Relaxed structures from a DFT study of P on N's site at the threading mixed (a+c) dislocation in GaN (P63mc)

They can include metastable forms and reference structures, such as a clean host or a free molecule. Learned potentials proposed many of the starting structures, and made any amorphous part.

The defect in the dipole's cell (Ga336N335P), relaxed in r2SCAN:
672
Lattice="19.2073 -19.3712 2.4399 18.9034 19.3712 -3.2153 0 0 10.3674" pbc="T T T"
N 21.718 9.213 -1.769
N 16.974 11.989 -1.847
N 23.35 11.992 -1.786
N 15.572 14.851 -1.766
N 20.187 11.98 -1.745
N 18.782 14.764 -1.639
N 21.951 14.759 -1.624
Ga 28.045 7.447 -1.507
Ga 13.699 10.125 -1.544
Ga 15.305 7.275 -1.374
Ga 26.456 10.16 -1.369
N 20.658 17.538 -1.417
N 17.492 17.583 -1.42
Ga 16.906 10.111 -1.263
Ga 15.365 12.949 -1.294
Ga 24.916 7.424 -1.199
Ga 23.308 10.156 -1.174
Ga 24.95 12.913 -1.179
Ga 26.618 4.719 -1.127
Ga 18.553 7.346 -1.134
Ga 21.761 7.387 -1.081
Ga 20.125 10.129 -1.139
Ga 18.596 12.896 -1.111
Ga 21.791 12.905 -1.078
Ga 17.229 15.706 -0.979
Ga 20.333 4.612 -0.91
Ga 23.505 4.651 -0.938
Ga 20.4 15.674 -0.921
Ga 28.585 2.093 -0.796
Ga 25.438 1.929 -0.7
Ga 19.118 18.459 -0.696
Ga 35.351 0.985 -0.615
Ga 32.203 1.258 -0.606
Ga 19.134 1.822 -0.624
Ga 22.288 1.869 -0.635
Ga 30.294 -0.511 -0.489
Ga 27.292 -0.759 -0.357
N 32.568 4.779 -0.372
Ga 24.183 -0.881 -0.333
N 7.086 4.639 -0.275
Ga 12.852 0.535 -0.123
Ga 34.171 3.784 -0.11
N 10.359 4.572 -0.107
N 8.864 7.39 -0.06
Ga 9.888 0.839 0.036
Ga 6.742 0.911 0.046
Ga 3.582 0.921 0.061
N 10.525 10.198 0.101
P 31.339 -4.238 0.186
Ga 29.184 -3.38 0.165
N 12.123 7.314 0.227
Ga 16.783 -3.802 0.315
Ga 5.451 3.695 0.269
Ga 8.66 3.662 0.337
N 29.556 4.798 0.267
N 13.725 4.4 0.412
N 27.983 7.469 0.433
N 13.744 10.14 0.431
Ga 7.211 6.466 0.457
Ga 11.931 3.57 0.564
Ga 10.43 6.408 0.646
N 15.338 7.267 0.599
N 26.411 10.182 0.575
N 12.203 -4.776 0.726
Ga 31.19 4.074 0.717
N 24.893 7.418 0.747
N 16.929 10.113 0.704
N 15.405 12.958 0.676
Ga 15.396 -6.591 0.833
Ga 31.278 -6.449 0.781
N 26.591 4.693 0.814
N 18.57 7.326 0.829
N 20.124 10.132 0.818
N 23.285 10.166 0.776
N 24.904 12.945 0.77
N 10.646 -7.44 0.885
N 17.129 4.498 0.93
Ga 29.609 6.603 0.885
N 21.762 7.374 0.873
Ga 12.084 9.194 0.874
N 18.595 12.915 0.85
N 21.765 12.928 0.875
N 33.554 -1.586 1.039
N 20.359 4.58 1.049
N 23.516 4.626 1.013
Ga 13.678 6.28 1.026
N 17.205 15.736 0.982
N 20.363 15.708 1.034
Ga 13.845 -9.273 1.073
Ga 28.022 9.272 1.062
Ga 13.751 11.989 1.102
N 7.558 -7.39 1.239
Ga 13.845 -4.065 1.186
N 28.638 2.015 1.153
Ga 15.295 9.15 1.204
Ga 12.278 -6.587 1.335
N 9.233 -4.669 1.27
N 35.383 1.059 1.343
N 32.239 1.349 1.331
N 19.16 1.778 1.335
N 22.319 1.836 1.322
N 25.473 1.89 1.258
Ga 26.504 6.534 1.315
Ga 24.885 9.248 1.345
N 19.075 18.5 1.258
Ga 33.305 -3.45 1.358
N 30.286 -0.517 1.435
N 16.007 1.635 1.353
Ga 28.193 3.842 1.405
Ga 16.959 6.39 1.411
Ga 18.523 9.191 1.414
Ga 16.963 11.967 1.37
Ga 23.353 11.989 1.448
Ga 15.567 14.783 1.443
Ga 10.695 -9.243 1.501
N 6.175 -4.61 1.502
Ga 23.372 6.481 1.522
Ga 21.725 9.223 1.462
Ga 20.177 11.971 1.482
N 11.206 -1.989 1.566
N 24.21 -0.916 1.62
N 27.318 -0.805 1.591
Ga 15.6 3.507 1.587
Ga 20.194 6.447 1.553
Ga 18.757 14.743 1.586
Ga 21.933 14.744 1.607
N 8.069 -1.851 1.688
N 14.76 -1.369 1.704
N 17.892 -1.059 1.721
N 21.061 -0.964 1.656
Ga 18.808 3.649 1.746
Ga 25.129 3.743 1.681
Ga 9.17 -6.507 1.782
N 4.914 -1.832 1.768
Ga 35.196 -0.815 1.767
N 12.833 0.566 1.806
Ga 21.993 3.699 1.769
N 34.146 3.871 1.824
Ga 17.469 17.544 1.807
Ga 20.631 17.516 1.812
Ga 10.836 -3.826 1.852
N 22.986 -3.71 1.93
N 26.14 -3.667 1.949
Ga 32.111 -0.576 1.888
N 19.851 -3.752 2.014
N 3.609 0.945 2.015
N 6.768 0.939 2
N 9.903 0.881 1.987
Ga 23.954 0.956 2.039
Ga 27.13 1.064 1.983
Ga 30.353 1.474 2.023
N 23.078 -14.725 2.129
Ga 7.779 -3.71 2.139
N 29.218 -3.445 2.07
Ga 17.664 0.828 2.103
Ga 20.796 0.91 2.075
Ga 33.856 2.018 2.136
N 19.909 -14.719 2.198
N 21.613 -6.491 2.182
N 24.802 -6.463 2.159
N 5.476 3.72 2.227
N 21.633 -11.982 2.272
N 24.831 -11.971 2.254
N 23.266 -9.23 2.258
N 26.486 -9.201 2.316
N 28.049 -6.394 2.309
N 16.76 -3.886 2.252
Ga 4.653 -3.692 2.263
Ga 28.983 -1.61 2.348
Ga 14.654 0.574 2.251
N 8.691 3.698 2.299
N 16.787 -14.658 2.392
N 18.476 -11.971 2.436
N 20.091 -9.251 2.358
N 18.467 -6.542 2.37
Ga 19.541 -1.886 2.435
Ga 22.693 -1.838 2.373
Ga 25.849 -1.783 2.354
Ga 12.881 -1.405 2.408
Ga 9.714 -1.005 2.39
N 7.233 6.485 2.417
Ga 19.624 -18.446 2.538
Ga 16.385 -2.039 2.532
Ga 3.37 -0.921 2.5
Ga 6.535 -0.93 2.458
N 11.965 3.595 2.522
N 31.067 3.762 2.533
N 16.936 -9.26 2.62
N 10.466 6.428 2.612
Ga 21.484 -15.682 2.732
Ga 21.463 -4.626 2.682
Ga 24.611 -4.586 2.65
Ga 11.568 1.698 2.719
Ga 8.393 1.817 2.731
Ga 2.062 1.851 2.743
Ga 5.225 1.851 2.719
Ga 18.345 -15.671 2.847
N 15.336 -11.94 2.756
Ga 23.228 -7.376 2.836
N 15.337 -6.563 2.771
N 31.391 -6.377 2.766
Ga 27.832 -4.478 2.761
N 29.546 6.539 2.823
N 12.121 9.193 2.847
Ga 20.066 -12.918 2.946
Ga 23.226 -12.908 2.856
Ga 21.695 -10.156 2.938
Ga 24.873 -10.127 2.91
Ga 20.082 -7.415 2.947
Ga 26.434 -7.327 2.885
Ga 18.375 -4.688 2.855
Ga 7.105 4.612 2.947
Ga 32.673 4.685 2.876
Ga 28.081 -10.119 3.037
N 13.787 -9.243 3.013
N 13.724 -3.781 3.004
N 13.738 6.293 3.004
N 27.973 9.241 3.003
Ga 18.551 -10.166 3.12
Ga 10.364 4.529 3.106
N 13.748 12.045 3.064
Ga 16.94 -12.887 3.183
N 12.205 -11.897 3.203
Ga 16.965 -7.444 3.234
Ga 29.661 -7.282 3.152
Ga 8.849 7.373 3.157
N 15.319 9.161 3.175
N 12.215 -6.53 3.275
Ga 15.313 -4.725 3.328
N 33.244 -3.524 3.295
N 28.097 3.744 3.345
N 26.449 6.488 3.258
N 24.857 9.231 3.291
Ga 10.481 10.176 3.315
N 16.976 11.987 3.338
Ga 15.413 -10.147 3.45
N 10.639 -9.209 3.442
N 16.984 6.374 3.376
Ga 12.082 7.293 3.437
N 18.535 9.19 3.375
N 21.718 9.212 3.415
N 20.187 11.98 3.439
N 23.349 11.992 3.398
N 15.569 14.825 3.4
Ga 31.632 -4.58 3.489
N 15.54 3.518 3.526
Ga 29.699 4.745 3.512
N 20.184 6.424 3.51
N 23.34 6.448 3.472
N 18.775 14.763 3.547
Ga 13.832 -12.806 3.599
N 25.068 3.685 3.628
Ga 13.761 4.414 3.648
N 21.949 14.759 3.56
Ga 13.84 -7.449 3.671
N 9.11 -6.465 3.725
N 35.151 -0.799 3.718
N 18.767 3.619 3.704
N 21.945 3.656 3.723
Ga 28.044 7.447 3.677
Ga 13.688 10.147 3.652
N 10.739 -3.741 3.787
N 32.097 -0.572 3.824
Ga 15.302 7.281 3.812
Ga 26.456 10.16 3.815
N 20.655 17.537 3.768
N 17.485 17.575 3.766
Ga 12.267 -10.11 3.872
N 27.082 0.987 3.945
Ga 16.906 10.11 3.923
Ga 15.363 12.934 3.9
Ga 12.352 -4.731 3.973
N 20.747 0.861 4.028
N 23.9 0.901 3.995
N 30.298 1.357 3.966
Ga 24.916 7.423 3.985
Ga 20.126 10.128 4.046
Ga 23.308 10.156 4.011
Ga 24.949 12.913 4.005
Ga 10.712 -7.42 4.13
N 7.712 -3.66 4.085
N 17.618 0.787 4.053
N 33.853 2.091 4.086
Ga 17.085 4.55 4.144
Ga 26.62 4.717 4.057
Ga 18.553 7.345 4.05
Ga 21.761 7.386 4.103
Ga 18.596 12.894 4.075
Ga 21.791 12.904 4.106
N 4.601 -3.651 4.214
Ga 33.506 -1.694 4.245
N 14.617 0.546 4.183
Ga 23.509 4.648 4.247
Ga 17.224 15.701 4.223
N 22.652 -1.89 4.328
N 25.821 -1.841 4.313
N 28.974 -1.736 4.314
N 12.827 -1.329 4.343
N 9.655 -0.952 4.349
Ga 20.335 4.611 4.274
Ga 20.397 15.673 4.264
N 19.495 -1.94 4.389
N 6.478 -0.883 4.413
Ga 28.594 2.089 4.39
N 19.649 -18.413 4.494
Ga 7.584 -7.389 4.48
Ga 9.263 -4.695 4.514
N 16.385 -2.117 4.482
N 3.32 -0.879 4.454
Ga 22.295 1.867 4.549
Ga 25.452 1.917 4.486
Ga 19.114 18.458 4.489
N 21.425 -4.666 4.633
N 24.615 -4.621 4.611
Ga 35.359 0.989 4.57
Ga 32.212 1.263 4.574
Ga 15.986 1.711 4.575
Ga 19.137 1.822 4.56
N 21.503 -15.657 4.685
Ga 6.169 -4.625 4.738
N 27.884 -4.553 4.741
Ga 30.324 -0.509 4.697
N 11.505 1.783 4.677
N 2.015 1.892 4.696
N 5.181 1.892 4.673
N 8.354 1.865 4.687
N 18.353 -15.631 4.795
N 23.235 -12.891 4.81
N 23.209 -7.39 4.791
N 18.303 -4.745 4.799
Ga 11.154 -2.076 4.8
Ga 24.207 -0.886 4.848
Ga 27.345 -0.801 4.834
N 32.571 4.782 4.812
N 20.059 -12.899 4.895
N 21.681 -10.152 4.888
N 24.878 -10.125 4.867
N 20.038 -7.433 4.894
N 26.436 -7.347 4.85
Ga 8.038 -1.885 4.916
Ga 14.734 -1.286 4.943
Ga 17.877 -0.997 4.943
Ga 21.047 -0.926 4.883
N 7.086 4.639 4.908
N 28.103 -10.122 5.002
Ga 4.886 -1.854 4.997
N 16.912 -12.861 5.124
N 18.516 -10.164 5.064
N 29.694 -7.314 5.112
Ga 12.853 0.536 5.06
Ga 34.174 3.786 5.074
N 10.36 4.572 5.077
N 8.863 7.389 5.123
N 16.897 -7.474 5.177
Ga 19.849 -3.711 5.248
Ga 22.989 -3.676 5.16
Ga 26.184 -3.627 5.18
Ga 9.889 0.839 5.22
Ga 3.584 0.921 5.244
Ga 6.744 0.912 5.23
Ga 18.116 -17.491 5.256
N 15.197 -4.816 5.265
N 31.294 -4.44 5.335
Ga 29.467 -3.55 5.335
N 10.52 10.193 5.285
Ga 19.963 -14.751 5.433
Ga 23.113 -14.75 5.358
N 15.358 -10.163 5.391
Ga 21.616 -6.463 5.414
Ga 24.79 -6.432 5.384
N 12.123 7.318 5.411
N 13.765 -12.844 5.539
Ga 21.664 -11.99 5.506
Ga 24.84 -11.978 5.48
Ga 23.273 -9.216 5.488
Ga 26.469 -9.193 5.538
Ga 28.008 -6.381 5.526
Ga 16.787 -3.801 5.499
Ga 5.452 3.695 5.453
Ga 8.66 3.662 5.52
N 29.554 4.798 5.451
Ga 16.862 -14.706 5.633
Ga 20.118 -9.24 5.595
N 13.765 -7.483 5.611
Ga 18.491 -6.513 5.61
N 13.725 4.403 5.596
Ga 7.211 6.466 5.641
N 27.982 7.469 5.617
N 13.725 10.178 5.621
Ga 18.528 -11.987 5.675
Ga 11.932 3.571 5.747
N 12.205 -10.139 5.811
Ga 10.43 6.409 5.829
N 15.332 7.279 5.783
N 26.41 10.182 5.759
Ga 16.984 -9.27 5.862
Ga 31.267 -6.356 5.897
N 12.204 -4.776 5.91
Ga 31.19 4.08 5.897
N 24.893 7.418 5.93
N 16.924 10.121 5.888
N 15.382 12.97 5.866
Ga 15.402 -11.974 5.997
Ga 15.397 -6.59 6.016
N 26.593 4.691 5.999
N 18.568 7.329 6.013
N 20.122 10.133 6.002
N 23.284 10.166 5.96
N 18.586 12.916 6.034
N 24.903 12.945 5.954
N 10.646 -7.44 6.069
N 17.128 4.502 6.114
Ga 29.608 6.604 6.069
N 21.761 7.374 6.057
Ga 12.083 9.199 6.058
N 21.761 12.928 6.059
N 33.524 -1.609 6.194
N 20.36 4.581 6.233
N 23.519 4.624 6.197
Ga 13.677 6.284 6.209
Ga 28.022 9.272 6.246
N 17.172 15.729 6.176
N 20.352 15.707 6.218
Ga 13.845 -9.273 6.257
N 28.647 2.009 6.34
Ga 13.69 12.066 6.268
Ga 12.274 -11.935 6.446
N 7.557 -7.39 6.423
Ga 13.845 -4.065 6.369
N 25.485 1.88 6.443
Ga 15.284 9.17 6.382
N 19.067 18.498 6.441
Ga 12.278 -6.587 6.519
N 9.232 -4.669 6.454
Ga 33.317 -3.481 6.486
N 35.378 1.044 6.528
N 32.246 1.338 6.516
N 16.008 1.636 6.536
N 19.163 1.779 6.518
N 22.324 1.835 6.506
Ga 26.504 6.533 6.498
Ga 24.884 9.248 6.528
N 30.306 -0.527 6.623
Ga 28.194 3.838 6.589
Ga 16.956 6.395 6.593
Ga 18.518 9.196 6.598
Ga 21.723 9.223 6.645
Ga 16.945 11.978 6.554
Ga 23.35 11.99 6.632
Ga 15.476 14.807 6.622
Ga 10.695 -9.243 6.685
N 6.175 -4.61 6.686
N 11.206 -1.989 6.749
Ga 20.192 6.449 6.737
Ga 23.373 6.48 6.705
Ga 20.171 11.973 6.665
N 21.069 -0.964 6.839
N 24.226 -0.92 6.803
N 27.353 -0.842 6.78
Ga 15.601 3.508 6.77
Ga 18.737 14.743 6.769
Ga 21.926 14.745 6.79
N 8.069 -1.852 6.872
N 14.762 -1.368 6.888
N 17.896 -1.058 6.904
Ga 18.808 3.65 6.929
Ga 25.133 3.738 6.863
Ga 9.17 -6.507 6.966
Ga 10.836 -3.826 7.036
N 4.913 -1.833 6.952
Ga 35.182 -0.833 6.952
N 12.834 0.566 6.989
Ga 21.994 3.699 6.952
N 34.147 3.868 7.008
Ga 17.455 17.542 6.988
Ga 20.625 17.515 6.995
N 23.013 -3.71 7.114
N 26.213 -3.666 7.138
Ga 32.121 -0.578 7.087
N 18.067 -17.449 7.209
N 19.861 -3.751 7.197
N 3.608 0.944 7.199
N 6.767 0.939 7.184
N 9.903 0.88 7.171
Ga 23.959 0.954 7.222
Ga 27.144 1.046 7.16
Ga 30.362 1.48 7.213
N 23.078 -14.724 7.313
N 24.81 -6.461 7.342
Ga 7.779 -3.71 7.323
N 29.489 -3.552 7.306
Ga 17.665 0.828 7.287
Ga 20.799 0.91 7.258
Ga 33.858 2.015 7.321
N 19.91 -14.718 7.382
N 24.831 -11.97 7.437
N 23.268 -9.227 7.441
N 21.617 -6.489 7.366
N 16.765 -3.885 7.435
Ga 4.652 -3.692 7.448
Ga 14.654 0.574 7.434
N 5.475 3.719 7.41
N 21.634 -11.98 7.456
N 20.092 -9.249 7.542
N 26.485 -9.2 7.5
N 28.051 -6.407 7.49
Ga 25.86 -1.783 7.543
Ga 29.025 -1.645 7.498
N 8.691 3.697 7.483
N 16.789 -14.656 7.576
N 18.477 -11.969 7.619
N 18.47 -6.541 7.553
Ga 19.545 -1.885 7.618
Ga 22.701 -1.838 7.555
Ga 12.882 -1.405 7.591
Ga 9.714 -1.005 7.573
Ga 6.535 -0.931 7.642
N 7.231 6.482 7.6
Ga 19.628 -18.445 7.722
Ga 16.388 -2.039 7.715
Ga 3.368 -0.921 7.684
N 11.965 3.594 7.705
N 31.066 3.756 7.712
N 16.936 -9.259 7.804
N 31.326 -6.318 7.849
Ga 24.644 -4.584 7.828
N 10.465 6.424 7.795
Ga 21.486 -15.681 7.916
N 15.337 -11.938 7.94
Ga 21.477 -4.624 7.864
Ga 27.884 -4.5 7.923
Ga 11.568 1.697 7.902
Ga 8.393 1.816 7.915
Ga 2.061 1.85 7.927
Ga 5.224 1.851 7.902
Ga 18.347 -15.669 8.031
Ga 23.226 -12.907 8.04
Ga 23.232 -7.372 8.02
N 15.338 -6.562 7.955
Ga 18.381 -4.687 8.038
N 29.547 6.538 8.006
N 12.12 9.183 8.032
Ga 20.067 -12.917 8.13
Ga 21.696 -10.154 8.121
Ga 24.873 -10.126 8.094
Ga 20.085 -7.412 8.131
Ga 26.435 -7.327 8.077
Ga 7.104 4.61 8.13
Ga 32.673 4.681 8.059
Ga 28.079 -10.121 8.22
N 13.787 -9.242 8.196
N 13.726 -3.78 8.187
N 13.739 6.29 8.188
N 27.973 9.241 8.187
N 13.751 12.014 8.248
Ga 18.552 -10.164 8.304
Ga 29.672 -7.285 8.317
Ga 31.248 -4.371 8.265
Ga 10.363 4.527 8.29
Ga 8.847 7.368 8.341
Ga 16.942 -12.885 8.367
N 12.205 -11.897 8.386
Ga 16.966 -7.443 8.418
N 33.194 -3.504 8.374
N 26.449 6.489 8.442
N 15.328 9.15 8.353
N 12.216 -6.53 8.458
Ga 15.315 -4.724 8.511
N 28.096 3.747 8.527
N 24.857 9.231 8.474
Ga 10.474 10.161 8.496
Ga 15.414 -10.146 8.634
N 10.639 -9.209 8.625
N 16.986 6.371 8.559
Ga 12.082 7.286 8.62
N 18.535 9.191 8.559
N 15.54 3.517 8.709
Ga 29.7 4.744 8.696
N 20.183 6.425 8.693
N 23.339 6.45 8.655
Ga 13.833 -12.804 8.783
N 25.063 3.69 8.809
Ga 13.76 4.411 8.831
Ga 13.84 -7.448 8.855
N 9.109 -6.465 8.909
N 35.131 -0.805 8.9
N 18.767 3.618 8.887
N 21.943 3.657 8.905
N 10.739 -3.741 8.971
N 32.082 -0.581 9.026
Ga 12.268 -10.11 9.055
N 27.061 1.005 9.117
Ga 12.353 -4.731 9.156
N 17.615 0.787 9.236
N 20.742 0.861 9.211
N 23.89 0.904 9.177
N 30.288 1.356 9.15
Ga 10.712 -7.42 9.314
N 7.711 -3.66 9.269
N 33.846 2.088 9.27
Ga 17.085 4.549 9.327
N 4.597 -3.652 9.398
N 28.892 -1.684 9.442
Ga 33.484 -1.723 9.429
N 14.616 0.546 9.367
N 22.637 -1.891 9.509
N 25.788 -1.836 9.495
N 12.826 -1.329 9.527
N 9.654 -0.952 9.532
N 19.488 -1.941 9.572
N 3.316 -0.88 9.637
N 6.476 -0.883 9.597
N 19.648 -18.416 9.677
Ga 7.583 -7.389 9.664
Ga 9.262 -4.694 9.698
N 16.382 -2.118 9.665
N 21.412 -4.67 9.814
N 24.578 -4.629 9.782
Ga 15.984 1.711 9.759
N 21.502 -15.659 9.869
Ga 6.167 -4.625 9.922
N 27.792 -4.552 9.873
N 11.504 1.782 9.86
N 2.012 1.891 9.88
N 5.18 1.891 9.857
N 8.353 1.865 9.871
N 18.352 -15.636 9.979
N 23.235 -12.892 9.994
N 23.206 -7.393 9.975
N 26.437 -7.345 10.04
N 18.297 -4.747 9.981
Ga 11.154 -2.076 9.983
N 20.058 -12.901 10.079
N 21.68 -10.154 10.072
N 24.877 -10.125 10.051
N 20.036 -7.435 10.078
Ga 8.037 -1.885 10.099
Ga 14.732 -1.287 10.126
Ga 17.873 -0.997 10.127
Ga 21.038 -0.925 10.067
N 18.515 -10.165 10.248
N 28.097 -10.131 10.185
Ga 4.884 -1.854 10.181
N 16.912 -12.863 10.308
N 29.695 -7.335 10.297
Ga 22.968 -3.677 10.343
Ga 18.113 -17.497 10.44
N 16.896 -7.476 10.36
N 15.195 -4.817 10.448
Ga 19.841 -3.712 10.431
Ga 26.121 -3.629 10.362
Ga 23.113 -14.751 10.542
Ga 19.961 -14.753 10.617
N 15.357 -10.164 10.574
Ga 21.613 -6.465 10.598
Ga 24.786 -6.433 10.569
N 13.764 -12.847 10.723
Ga 21.663 -11.991 10.689
Ga 24.839 -11.979 10.663
Ga 23.271 -9.218 10.671
Ga 26.469 -9.193 10.722
Ga 28.013 -6.365 10.71
Ga 16.862 -14.707 10.817
Ga 20.117 -9.241 10.779
N 13.765 -7.484 10.795
Ga 18.489 -6.514 10.794
Ga 18.528 -11.988 10.859
N 12.205 -10.14 10.994
Ga 16.983 -9.271 11.045
Ga 15.402 -11.976 11.181
Ga 12.274 -11.936 11.63
N 18.062 -17.452 12.392
